Relaxed crystal structures

ZnIn2O4 (P4122), relaxed in r2SCAN:
{"group": "P4_122", "cell": {"a": 6.304, "c": 8.894}, "sites": [["Zn", "4a", 0, 0.2345, 0], ["In", "4b", 0.5, 0.238, 0], ["In", "4c", 0.2499, 0.2499, 0.375], ["O", "8d", -0.0131, 0.2457, 0.2369], ["O", "8d", 0.5233, 0.2476, 0.2436]]}
